Relaxed structures: F-43m CdS(110) on C2/m HgCdO2(11-1)

4 cells of CdS(110) on 4 of HgCdO2(11-1), with [1-1-2] along [1-10]; the film is strained by −0.8% and −4.5% in the plane and +3.3% along its normal. The learned potential PET-MAD placed the film on the substrate, for up to three pairs of terminations. DFT then relaxed up to 6 Å on each side of the interface, with the rest of the substrate held and the rest of the film rigid, and the same atoms of each slab alone.

The interface (76 Cd, 32 Hg, 64 O and 44 S atoms), relaxed in r2SCAN+rVV10:
216
Lattice="-6.944 0 0 -2.7824 -13.2698 0 0 0 57.6" pbc="T T F"
O -7.884 -8.02 6.617
O -4.412 -8.02 6.617
O -4.756 -1.385 6.617
O -1.284 -1.385 6.617
Hg -7.687 -12.729 6.989
Hg -4.215 -12.729 6.989
Hg -8.032 -6.094 6.989
Hg -4.56 -6.094 6.989
Cd -6.134 -9.318 7.116
Cd -2.662 -9.318 7.116
Cd -6.479 -2.683 7.116
Cd -3.007 -2.683 7.116
O -7.848 -10.799 7.423
O -4.376 -10.799 7.423
O -4.721 -4.164 7.423
O -1.249 -4.164 7.423
O -6.126 -9.127 9.389
O -2.654 -9.127 9.389
O -6.471 -2.492 9.389
O -2.999 -2.492 9.389
Cd -7.865 -10.557 9.784
Cd -4.393 -10.557 9.784
Cd -4.738 -3.922 9.784
Cd -1.266 -3.922 9.784
Hg -6.301 -7.227 9.859
Hg -2.829 -7.227 9.859
Hg -6.645 -0.592 9.859
Hg -3.173 -0.592 9.859
O -6.13 -11.963 10.326
O -2.658 -11.963 10.326
O -6.475 -5.328 10.326
O -3.003 -5.328 10.326
O -7.863 -10.204 12.061
O -4.391 -10.204 12.061
O -4.736 -3.569 12.061
O -1.264 -3.569 12.061
Cd -6.125 -11.619 12.624
Cd -2.654 -11.619 12.624
Hg -8.034 -8.302 12.624
Hg -4.562 -8.302 12.624
Cd -6.47 -4.984 12.624
Cd -2.998 -4.984 12.624
Hg -4.907 -1.667 12.624
Hg -1.435 -1.667 12.624
O -7.86 -13.034 13.187
O -4.388 -13.034 13.187
O -8.205 -6.399 13.187
O -4.732 -6.399 13.187
O -6.119 -11.198 14.893
O -2.647 -11.198 14.893
O -6.463 -4.563 14.893
O -2.992 -4.563 14.893
Cd -7.853 -12.613 15.456
Cd -4.381 -12.613 15.456
Hg -6.289 -9.295 15.456
Hg -2.817 -9.295 15.456
Cd -4.726 -5.978 15.456
Cd -1.254 -5.978 15.456
Hg -6.634 -2.66 15.456
Hg -3.162 -2.66 15.456
O -6.46 -7.393 16.02
O -2.988 -7.393 16.02
O -6.804 -0.758 16.02
O -3.333 -0.758 16.02
O -7.846 -12.191 17.726
O -4.374 -12.191 17.726
O -4.719 -5.557 17.726
O -1.247 -5.557 17.726
Hg -8.017 -10.289 18.289
Hg -4.545 -10.289 18.289
Cd -6.453 -6.971 18.289
Cd -2.981 -6.971 18.289
Hg -4.889 -3.654 18.289
Hg -1.417 -3.654 18.289
Cd -6.798 -0.337 18.289
Cd -3.326 -0.337 18.289
O -8.187 -8.386 18.852
O -4.715 -8.386 18.852
O -5.06 -1.751 18.852
O -1.588 -1.751 18.852
O -9.573 -13.185 20.558
O -6.101 -13.185 20.558
O -6.446 -6.55 20.558
O -2.974 -6.55 20.558
Hg -6.272 -11.283 21.122
Hg -2.8 -11.283 21.122
Cd -8.18 -7.965 21.122
Cd -4.708 -7.965 21.122
Hg -6.617 -4.648 21.122
Hg -3.145 -4.648 21.122
Cd -5.053 -1.33 21.122
Cd -1.581 -1.33 21.122
O -6.442 -9.38 21.685
O -2.97 -9.38 21.685
O -6.787 -2.745 21.685
O -3.315 -2.745 21.685
O -1.633 -0.941 23.434
O -8.097 -7.645 23.452
O -4.709 -7.629 23.464
O -5.078 -0.965 23.451
Hg -7.955 -12.32 23.929
Cd -6.378 -9.073 23.888
Cd -2.932 -9.019 23.944
Hg -4.909 -5.705 23.891
Hg -1.381 -5.728 23.903
Cd -6.851 -2.392 23.943
Cd -3.341 -2.394 23.945
Hg -4.563 -12.307 23.952
O -5.068 -3.78 24.29
O -1.662 -3.824 24.348
O -8.112 -10.393 24.384
O -4.651 -10.397 24.483
O -6.813 -5.217 26.194
O -6.364 -11.774 26.318
O -2.93 -8.974 26.25
O -6.918 -2.231 26.265
O -3.352 -2.424 26.419
Cd -8.059 -10.301 26.649
Cd -5.175 -3.698 26.58
Hg -3.465 -0.455 26.582
Hg -3.227 -7.058 26.736
Cd -1.63 -3.829 26.65
Cd -4.59 -10.463 26.838
Hg -6.615 -7.059 26.834
Hg -6.892 -0.329 26.859
O -3.519 -5.13 27.279
O -6.39 -8.965 27.375
O -2.659 -11.695 27.55
S -7.854 -4.588 29.283
S -5.361 -1.336 29.288
S -5.851 -11.421 29.356
Cd -8.312 -12.053 29.466
S -3.504 -7.922 29.462
Cd -3.307 -5.391 29.531
Cd -5.798 -8.936 29.6
Cd -0.599 -2.248 29.955
S -6.988 -7.903 31.549
Cd -6.878 -5.401 31.496
S -4.508 -4.52 31.546
Cd -4.408 -1.992 31.529
Cd -4.846 -11.935 31.563
S -2.435 -11.198 31.567
Cd -2.453 -8.669 31.582
S -2.027 -1.211 31.66
Cd -8.297 -11.994 33.701
S -5.911 -11.183 33.716
Cd -5.881 -8.662 33.693
S -3.495 -7.86 33.727
Cd -3.427 -5.34 33.69
S -1.012 -4.598 33.66
S -5.515 -1.247 33.681
Cd -0.943 -2.086 33.773
Cd -4.82 -11.99 35.838
S -2.428 -11.194 35.837
Cd -2.388 -8.672 35.838
S -6.94 -7.876 35.837
Cd -6.9 -5.355 35.838
S -4.508 -4.559 35.837
Cd -4.469 -2.038 35.838
S -2.077 -1.241 35.837
Cd -8.292 -11.99 37.98
S -5.899 -11.194 37.978
Cd -5.86 -8.672 37.98
S -3.468 -7.876 37.978
Cd -3.428 -5.355 37.98
S -1.036 -4.559 37.978
Cd -0.997 -2.038 37.98
S -5.549 -1.241 37.978
Cd -4.82 -11.99 40.121
S -2.428 -11.194 40.12
Cd -2.388 -8.672 40.121
S -6.94 -7.876 40.12
Cd -6.9 -5.355 40.121
S -4.508 -4.559 40.12
Cd -4.469 -2.038 40.121
S -2.077 -1.241 40.12
Cd -8.292 -11.99 42.263
S -5.899 -11.194 42.262
Cd -5.86 -8.672 42.263
S -3.468 -7.876 42.262
Cd -3.428 -5.355 42.263
S -1.036 -4.559 42.262
Cd -0.997 -2.038 42.263
S -5.549 -1.241 42.262
Cd -4.82 -11.99 44.405
S -2.428 -11.194 44.404
Cd -2.388 -8.672 44.405
S -6.94 -7.876 44.404
Cd -6.9 -5.355 44.405
S -4.508 -4.559 44.404
Cd -4.469 -2.038 44.405
S -2.077 -1.241 44.404
Cd -8.256 -12.018 46.493
Cd -5.824 -8.7 46.493
Cd -3.393 -5.383 46.493
Cd -0.961 -2.065 46.493
S -5.865 -11.221 46.578
S -3.433 -7.904 46.578
S -1.002 -4.586 46.578
S -5.514 -1.269 46.578
S -2.425 -11.2 48.609
S -6.938 -7.882 48.609
S -4.506 -4.565 48.609
S -2.075 -1.247 48.609
Cd -4.814 -11.999 48.786
Cd -2.382 -8.681 48.786
Cd -6.894 -5.364 48.786
Cd -4.463 -2.046 48.786
Cd -7.941 -12.258 50.331
Cd -5.509 -8.941 50.331
Cd -3.077 -5.624 50.331
Cd -0.646 -2.306 50.331
S -5.785 -11.289 50.98
S -3.353 -7.971 50.98
S -7.866 -4.654 50.98
S -5.434 -1.336 50.98

The strained slab of F-43m CdS(110) alone (44 Cd and 44 S atoms), relaxed in r2SCAN+rVV10:
88
Lattice="-6.944 0 0 -2.7824 -13.2698 0 0 0 35.84" pbc="T T F"
S -5.776 -11.29 7.059
S -3.344 -7.972 7.061
S -7.856 -4.654 7.06
S -5.425 -1.337 7.061
Cd -7.93 -12.263 7.715
Cd -5.497 -8.945 7.715
Cd -3.066 -5.627 7.715
Cd -0.634 -2.309 7.715
Cd -4.804 -12.007 9.255
Cd -2.372 -8.69 9.256
Cd -6.885 -5.372 9.255
Cd -4.453 -2.055 9.255
S -2.417 -11.208 9.435
S -6.93 -7.89 9.435
S -4.498 -4.572 9.435
S -2.067 -1.255 9.435
Cd -8.247 -12.028 11.549
S -5.858 -11.23 11.467
Cd -5.815 -8.711 11.549
S -3.426 -7.912 11.467
Cd -3.384 -5.393 11.549
S -0.995 -4.595 11.467
Cd -0.952 -2.076 11.549
S -5.507 -1.277 11.467
Cd -4.815 -12.001 13.639
S -2.423 -11.204 13.637
Cd -2.383 -8.683 13.639
S -6.935 -7.887 13.637
Cd -6.896 -5.366 13.639
S -4.504 -4.569 13.637
Cd -4.464 -2.048 13.639
S -2.072 -1.252 13.637
Cd -8.287 -12.001 15.78
S -5.895 -11.204 15.779
Cd -5.855 -8.683 15.78
S -3.463 -7.887 15.779
Cd -3.424 -5.366 15.78
S -1.032 -4.569 15.779
Cd -0.992 -2.048 15.78
S -5.544 -1.252 15.779
Cd -4.815 -12.001 17.922
S -2.423 -11.204 17.921
Cd -2.383 -8.683 17.922
S -6.935 -7.887 17.921
Cd -6.896 -5.366 17.922
S -4.504 -4.569 17.921
Cd -4.464 -2.048 17.922
S -2.072 -1.252 17.921
Cd -8.287 -12.001 20.064
S -5.895 -11.204 20.063
Cd -5.855 -8.683 20.064
S -3.463 -7.887 20.063
Cd -3.424 -5.366 20.064
S -1.032 -4.569 20.063
Cd -0.992 -2.048 20.064
S -5.544 -1.252 20.063
Cd -4.815 -12.001 22.206
S -2.423 -11.204 22.204
Cd -2.383 -8.683 22.206
S -6.935 -7.887 22.204
Cd -6.896 -5.366 22.206
S -4.504 -4.569 22.204
Cd -4.464 -2.048 22.206
S -2.072 -1.252 22.204
Cd -8.252 -12.028 24.294
Cd -5.82 -8.711 24.294
Cd -3.388 -5.393 24.294
Cd -0.957 -2.076 24.294
S -5.86 -11.232 24.378
S -3.429 -7.914 24.378
S -0.997 -4.597 24.378
S -5.509 -1.279 24.378
S -2.421 -11.21 26.409
S -6.933 -7.893 26.409
S -4.502 -4.575 26.409
S -2.07 -1.258 26.409
Cd -4.809 -12.009 26.587
Cd -2.377 -8.692 26.587
Cd -6.89 -5.374 26.587
Cd -4.458 -2.057 26.587
Cd -7.936 -12.269 28.131
Cd -5.504 -8.952 28.131
Cd -3.073 -5.634 28.131
Cd -0.641 -2.317 28.131
S -5.78 -11.299 28.781
S -3.349 -7.982 28.781
S -7.861 -4.664 28.781
S -5.43 -1.347 28.781
